Relaxed structures: Pm-3m ZrRh3(111) on Pm-3m TaIr3(111)

1 cell of ZrRh3(111) on 1 of TaIr3(111), with [01-1] along [10-1]; the film is strained by −0.9% and −0.9% in the plane and +0.7% along its normal. The learned potential PET-MAD placed the film on the substrate, for up to three pairs of terminations. DFT then relaxed up to 6 Å on each side of the interface, with the rest of the substrate held and the rest of the film rigid, and the same atoms of each slab alone.

The interface (18 Ir, 18 Rh, 6 Ta and 6 Zr atoms), relaxed in r2SCAN+rVV10:
48
Lattice="5.4956 0 0 -2.7478 4.7594 0 0 0 38.4" pbc="T T F"
Ir 0.002 1.607 6.84
Ir -1.356 3.953 6.843
Ir 1.356 3.952 6.841
Ta 2.748 1.584 6.878
Ir 1.374 0.795 9.042
Ir 4.121 0.792 9.04
Ta -0.002 3.174 8.969
Ir 2.748 3.173 9.04
Ta 0 0 11.288
Ir 2.748 0 11.288
Ir -1.374 2.38 11.288
Ir 1.374 2.38 11.288
Ir 0.001 1.584 13.525
Ta 2.748 1.586 13.531
Ir -1.374 3.966 13.525
Ir 1.377 3.966 13.525
Ir 1.372 0.792 15.766
Ir 4.124 0.792 15.768
Ta 0 3.172 15.793
Ir 2.747 3.175 15.766
Ir -1.363 2.386 17.987
Ir 1.363 2.386 17.991
Ir -0.001 4.746 17.987
Ta -2.746 4.759 18.067
Rh 0 1.572 20.243
Rh -1.385 3.972 20.245
Rh 1.386 3.972 20.243
Zr 2.751 1.584 20.329
Rh 1.373 0.788 22.546
Rh 4.125 0.791 22.548
Rh 2.751 3.175 22.546
Zr 0.005 3.17 22.555
Rh -1.366 2.377 24.824
Rh 1.379 2.376 24.826
Zr -2.744 4.756 24.818
Rh 0.006 4.753 24.824
Rh 0.009 1.581 27.094
Zr 2.757 1.581 27.094
Rh -1.364 3.96 27.093
Rh 1.382 3.959 27.093
Rh 1.379 0.785 29.362
Rh 4.134 0.785 29.362
Zr 0.005 3.166 29.361
Rh 2.755 3.171 29.363
Rh -1.358 2.381 31.582
Rh 1.373 2.38 31.578
Rh 0.008 4.747 31.582
Zr -2.738 4.756 31.56

The strained slab of Pm-3m ZrRh3(111) alone (18 Rh and 6 Zr atoms), relaxed in r2SCAN+rVV10:
24
Lattice="5.4956 0 0 -2.7478 4.7594 0 0 0 25.6" pbc="T T F"
Rh -0.003 1.593 7.174
Zr 2.749 1.583 7.207
Rh -1.371 3.962 7.157
Rh 1.365 3.962 7.174
Rh 1.379 0.795 9.388
Rh 4.113 0.796 9.396
Zr -0.005 3.173 9.391
Rh 2.746 3.164 9.388
Rh 2.743 0 11.657
Zr 5.488 0.002 11.689
Rh 1.368 2.38 11.657
Rh 4.116 2.379 11.657
Rh 0 1.584 13.933
Zr 2.748 1.584 13.933
Rh -1.373 3.963 13.932
Rh 1.373 3.962 13.932
Rh 1.369 0.788 16.201
Rh 4.124 0.788 16.201
Zr -0.005 3.169 16.2
Rh 2.745 3.174 16.202
Zr 0 0 18.399
Rh -1.368 2.384 18.421
Rh 1.364 2.384 18.417
Rh -0.001 4.75 18.421
